Relaxed surfaces of CaMnFeGe2 (P4/nmm)

Miller indices refer to the conventional cell with roughly a = 4.1 Å, c = 10.8 Å. A slab's termination, or an adsorbate's site, needn't be the most stable one. Unless it was free, the lattice is the bulk crystal's, which may come from another functional.

A (001) slab with Ca2Fe2Ge2 beyond the crystal's formula (Ca6Fe6Ge10Mn4, net moment 6.1 μB), relaxed in r2SCAN:
26
Lattice="4.0418 0 0 0 4.0603 0 0 0 42.2762" pbc="T T F"
Ca 1.01 1.015 7.723
Ge 3.031 3.045 8.669
Fe 3.031 1.015 10.157
Fe 1.01 3.045 10.207
Ge 1.01 1.015 11.595
Ca 3.031 3.045 12.877
Ge 1.01 1.015 14.155
Mn 3.031 1.015 15.663
Mn 1.01 3.045 15.677
Ge 3.031 3.045 17.183
Ca 1.01 1.015 18.463
Ge 3.031 3.045 19.75
Fe 3.031 1.015 21.131
Fe 1.01 3.045 21.145
Ge 1.01 1.015 22.526
Ca 3.031 3.045 23.813
Ge 1.01 1.015 25.093
Mn 3.031 1.015 26.599
Mn 1.01 3.045 26.613
Ge 3.031 3.045 28.121
Ca 1.01 1.015 29.399
Ge 3.031 3.045 30.681
Fe 3.031 1.015 32.07
Fe 1.01 3.045 32.119
Ge 1.01 1.015 33.608
Ca 3.031 3.045 34.553

A (001) slab with Ca2Fe6Ge4 beyond the crystal's formula (Ca10Fe14Ge20Mn8, net moment 17 μB), relaxed in r2SCAN:
52
Lattice="4.0603 0 0 0 8.0837 0 0 0 42.2762" pbc="T T F"
Ca 1.015 2.945 7.736
Ge 3.045 0.836 8.493
Ge 3.045 5.023 8.757
Fe 1.015 7.119 8.811
Fe 1.015 5.102 10.142
Fe 1.015 1.033 10.171
Fe 3.045 2.748 10.153
Fe 3.045 7.11 10.219
Ge 1.015 3.07 11.52
Ge 1.015 7.083 11.608
Ca 3.045 1.02 12.904
Ca 3.045 5.038 12.858
Ge 1.015 3.043 14.14
Ge 1.015 7.065 14.169
Mn 1.015 1.021 15.656
Mn 3.045 3.04 15.664
Mn 1.015 5.042 15.668
Mn 3.045 7.068 15.677
Ge 3.045 1.014 17.175
Ge 3.045 5.051 17.187
Ca 1.015 3.031 18.46
Ca 1.015 7.075 18.459
Ge 3.045 1.012 19.746
Ge 3.045 5.051 19.749
Fe 1.015 1.011 21.129
Fe 3.045 3.03 21.148
Fe 1.015 5.052 21.132
Fe 3.045 7.073 21.144
Ge 1.015 3.03 22.53
Ge 1.015 7.075 22.527
Ca 3.045 1.01 23.817
Ca 3.045 5.051 23.817
Ge 1.015 3.028 25.101
Ge 1.015 7.074 25.09
Mn 1.015 1.002 26.613
Mn 3.045 3.02 26.62
Mn 1.015 5.058 26.599
Mn 3.045 7.084 26.608
Ge 3.045 0.999 28.136
Ge 3.045 5.06 28.107
Ca 1.015 3.022 29.372
Ca 1.015 7.087 29.418
Ge 3.045 5.042 30.668
Ge 3.045 0.971 30.757
Fe 1.015 1.293 32.123
Fe 3.045 3.009 32.105
Fe 1.015 5.015 32.057
Fe 3.045 7.024 32.134
Fe 3.045 5.006 33.465
Ge 1.015 7.103 33.519
Ge 1.015 3.206 33.783
Ca 3.045 1.097 34.541

A (001) slab with Fe2 beyond the crystal's formula (Ca10Fe12Ge20Mn10, net moment 20.2 μB), relaxed in r2SCAN:
52
Lattice="4.0603 0 0 0 8.0837 0 0 0 42.2762" pbc="T T F"
Ca 1.015 2.948 7.754
Ge 3.045 0.804 8.439
Mn 1.015 7.071 8.369
Ge 3.045 5.02 8.757
Fe 3.045 2.663 10.118
Fe 1.015 5.235 10.144
Fe 1.015 0.907 10.171
Fe 3.045 7.135 10.255
Ge 1.015 3.062 11.435
Ge 1.015 7.083 11.709
Ca 3.045 1.034 12.91
Ca 3.045 5.016 12.86
Ge 1.015 3.04 14.109
Ge 1.015 7.062 14.201
Mn 3.045 3.039 15.649
Mn 1.015 1.037 15.66
Mn 1.015 5.022 15.669
Mn 3.045 7.069 15.693
Ge 3.045 1.019 17.175
Ge 3.045 5.045 17.186
Ca 1.015 3.031 18.463
Ca 1.015 7.074 18.463
Ge 3.045 5.049 19.75
Ge 3.045 1.014 19.751
Fe 1.015 1.009 21.128
Fe 3.045 3.033 21.148
Fe 1.015 5.054 21.133
Fe 3.045 7.072 21.144
Ge 1.015 3.028 22.526
Ge 1.015 7.076 22.526
Ca 3.045 1.011 23.813
Ca 3.045 5.051 23.813
Ge 1.015 3.023 25.101
Ge 1.015 7.08 25.091
Mn 1.015 1.003 26.627
Mn 3.045 3.005 26.616
Mn 1.015 5.057 26.583
Mn 3.045 7.103 26.607
Ge 3.045 5.063 28.075
Ge 3.045 1.002 28.167
Ca 1.015 3.008 29.366
Ca 1.015 7.11 29.416
Ge 3.045 5.042 30.568
Ge 3.045 0.98 30.841
Fe 1.015 4.99 32.022
Fe 3.045 3.135 32.106
Fe 3.045 6.89 32.132
Fe 1.015 1.379 32.158
Ge 1.015 7.106 33.519
Ge 1.015 3.238 33.838
Mn 3.045 5.054 33.907
Ca 3.045 1.094 34.522

A (001) slab with Ca2Ge2Mn2 beyond the crystal's formula (Ca6Fe4Ge10Mn6), relaxed in r2SCAN:
26
Lattice="4.0418 0 0 0 4.0603 0 0 0 42.5146" pbc="T T F"
Ca 3.031 3.045 7.825
Ge 1.01 1.015 8.704
Mn 3.031 1.015 10.311
Mn 1.01 3.045 10.315
Ge 3.031 3.045 11.828
Ca 1.01 1.015 13.114
Ge 3.031 3.045 14.407
Fe 3.031 1.015 15.779
Fe 1.01 3.045 15.797
Ge 1.01 1.015 17.173
Ca 3.031 3.045 18.463
Ge 1.01 1.015 19.742
Mn 3.031 1.015 21.25
Mn 1.01 3.045 21.264
Ge 3.031 3.045 22.772
Ca 1.01 1.015 24.052
Ge 3.031 3.045 25.341
Fe 3.031 1.015 26.719
Fe 1.01 3.045 26.736
Ge 1.01 1.015 28.109
Ca 3.031 3.045 29.402
Ge 1.01 1.015 30.686
Mn 3.031 1.015 32.201
Mn 1.01 3.045 32.205
Ge 3.031 3.045 33.814
Ca 1.01 1.015 34.69

A (001) slab with Ca2Ge6Mn4 beyond the crystal's formula (Ca10Fe8Ge22Mn12), relaxed in r2SCAN:
52
Lattice="4.0603 0 0 0 8.0837 0 0 0 42.5146" pbc="T T F"
Ca 3.045 1.013 7.74
Ge 3.045 5.055 8.256
Ge 1.015 3.021 8.681
Ge 1.015 7.089 8.681
Mn 1.015 1.013 10.326
Mn 3.045 3.046 10.295
Mn 1.015 5.055 10.27
Mn 3.045 7.064 10.294
Ge 3.045 1.013 11.814
Ge 3.045 5.055 11.834
Ca 1.015 3.036 13.104
Ca 1.015 7.074 13.104
Ge 3.045 1.013 14.396
Ge 3.045 5.055 14.401
Fe 1.015 1.012 15.778
Fe 3.045 3.032 15.794
Fe 1.015 5.054 15.781
Fe 3.045 7.077 15.795
Ge 1.015 3.032 17.177
Ge 1.015 7.076 17.177
Ca 3.045 1.012 18.464
Ca 3.045 5.054 18.465
Ge 1.015 3.032 19.743
Ge 1.015 7.076 19.744
Mn 1.015 1.013 21.254
Mn 3.045 3.032 21.265
Mn 1.015 5.053 21.253
Mn 3.045 7.075 21.266
Ge 3.045 1.013 22.776
Ge 3.045 5.053 22.775
Ca 1.015 3.033 24.055
Ca 1.015 7.075 24.055
Ge 3.045 1.013 25.343
Ge 3.045 5.053 25.342
Fe 1.015 1.013 26.725
Fe 3.045 3.033 26.741
Fe 1.015 5.052 26.725
Fe 3.045 7.074 26.739
Ge 1.015 3.032 28.124
Ge 1.015 7.074 28.118
Ca 3.045 1.009 29.415
Ca 3.045 5.055 29.416
Ge 1.015 3.032 30.706
Ge 1.015 7.074 30.686
Mn 1.015 0.999 32.225
Mn 3.045 3.032 32.194
Mn 1.015 5.065 32.225
Mn 3.045 7.074 32.249
Ge 3.045 1.024 33.839
Ge 3.045 5.039 33.839
Ge 1.015 7.073 34.263
Ca 1.015 3.032 34.78

A (001) slab with Ca2Fe4Ge6 beyond the crystal's formula (Ca10Fe12Ge22Mn8, net moment 7.5 μB), relaxed in r2SCAN:
52
Lattice="4.0603 0 0 0 8.0837 0 0 0 42.2762" pbc="T T F"
Ca 1.015 3.07 7.988
Ge 1.015 7.021 8.159
Ge 3.045 5.313 8.269
Ge 3.045 1.385 9.392
Fe 1.015 0.44 10.059
Fe 3.045 3.87 10.22
Fe 1.015 5.292 10.151
Fe 3.045 6.952 10.235
Ge 1.015 3.029 11.297
Ge 1.015 7.001 11.786
Ca 3.045 1.074 12.78
Ca 3.045 5.032 12.992
Ge 1.015 3.01 14.089
Ge 1.015 7.1 14.234
Mn 3.045 3.019 15.642
Mn 1.015 1.057 15.669
Mn 1.015 5.01 15.662
Mn 3.045 7.086 15.712
Ge 3.045 1.022 17.188
Ge 3.045 5.042 17.173
Ca 1.015 3.033 18.464
Ca 1.015 7.074 18.467
Ge 3.045 1.017 19.757
Ge 3.045 5.051 19.75
Fe 1.015 1.004 21.129
Fe 3.045 3.038 21.148
Fe 1.015 5.054 21.129
Fe 3.045 7.072 21.147
Ge 1.015 3.025 22.519
Ge 1.015 7.075 22.526
Ca 3.045 1.009 23.812
Ca 3.045 5.051 23.809
Ge 1.015 3.02 25.088
Ge 1.015 7.083 25.103
Mn 1.015 1.023 26.634
Mn 3.045 2.985 26.607
Mn 1.015 5.039 26.564
Mn 3.045 7.115 26.614
Ge 3.045 5.025 28.043
Ge 3.045 1.032 28.187
Ca 1.015 7.094 29.284
Ca 1.015 2.968 29.497
Ge 3.045 5.125 30.49
Ge 3.045 1.013 30.979
Fe 1.015 5.174 32.042
Fe 1.015 0.172 32.056
Fe 3.045 6.834 32.125
Fe 3.045 3.601 32.217
Ge 1.015 2.657 32.884
Ge 1.015 6.813 34.007
Ge 3.045 5.105 34.118
Ca 3.045 0.972 34.288
